Relaxed point defects in TiSc2O5 (Cmcm)

Each is one defect in a periodic cell, named by the atoms that it adds and removes. Nearby atoms may have rearranged, and its site needn't be the most stable one. Unless it was free, the lattice is the bulk crystal's, which may come from another functional.

O in place of one Ti atom (O51Sc20Ti9, charge -3, atomic moments summing to 0.9 μB), loosely relaxed in r2SCAN:
80
Lattice="0 0 -10.063 0 10.256 0 9.6789 5.128 0" pbc="T T T"
O 9.677 8.283 -9.496
Sc 1.904 3.627 -9.363
Sc 5.83 3.702 -9.404
Sc 0.017 8.77 -9.377
Sc 3.855 8.834 -9.402
Sc 7.772 8.76 -9.365
O 3.921 3.073 -9.298
O 5.754 8.202 -9.298
O 1.947 8.144 -9.222
O 7.744 13.294 -9.214
O 0.763 0.459 -8.946
O 1.954 5.606 -8.819
O 5.818 5.645 -8.84
O 7.732 10.745 -8.826
O 3.883 10.777 -8.843
O 9.128 5.56 -8.535
O 2.164 2.636 -7.529
Ti 1.956 6.965 -7.532
Ti 5.822 7.033 -7.534
O 0.005 7.532 -7.537
O 3.856 7.628 -7.534
O 7.511 7.771 -7.532
Ti 7.734 12.098 -7.536
Ti 3.859 12.162 -7.534
O 5.825 12.755 -7.538
O 9.61 5.537 -6.187
O 1.975 5.644 -6.229
O 5.792 5.653 -6.23
O 3.874 10.781 -6.231
O 7.707 10.765 -6.237
O 1.933 8.19 -5.856
O 7.745 13.304 -5.853
O 3.931 3.082 -5.784
O 5.748 8.206 -5.778
Sc 1.912 3.662 -5.711
Sc 5.833 3.711 -5.67
Sc 3.848 8.841 -5.664
Sc 7.765 8.785 -5.712
Sc 9.673 13.964 -5.671
O -0.001 3.261 -5.602
Sc 9.671 6.603 -4.551
Sc 1.922 6.575 -4.363
Sc 5.791 6.602 -4.37
Sc 3.883 11.735 -4.373
Sc 7.752 11.692 -4.368
O 1.952 2.044 -4.166
O 7.721 7.165 -4.153
O 5.834 12.309 -4.153
O 3.84 7.186 -4.143
O 9.674 12.278 -4.13
O 2.011 4.64 -3.798
O 5.839 4.635 -3.799
O 3.845 9.769 -3.795
O 7.66 9.756 -3.797
O 0.049 9.763 -3.746
O 3.911 2.707 -2.516
Ti 1.922 3.289 -2.523
Ti 5.812 3.284 -2.508
O 1.918 7.841 -2.482
O 5.775 7.835 -2.507
O 9.676 7.879 -2.493
Ti 3.844 8.417 -2.504
Ti 7.726 8.416 -2.517
O 7.753 12.948 -2.497
Ti 9.657 13.582 -2.491
O 1.987 4.614 -1.205
O 5.811 4.627 -1.207
O 7.685 9.747 -1.205
O 3.845 9.759 -1.203
O 9.548 14.879 -1.141
O 1.97 2.028 -0.914
O 3.849 7.17 -0.862
O 7.714 7.152 -0.877
O 5.834 12.3 -0.859
O 0.006 7.156 -0.801
Sc 0.006 1.539 -0.677
Sc 1.936 6.544 -0.634
Sc 5.79 6.591 -0.642
Sc 3.894 11.726 -0.645
Sc 7.752 11.682 -0.633
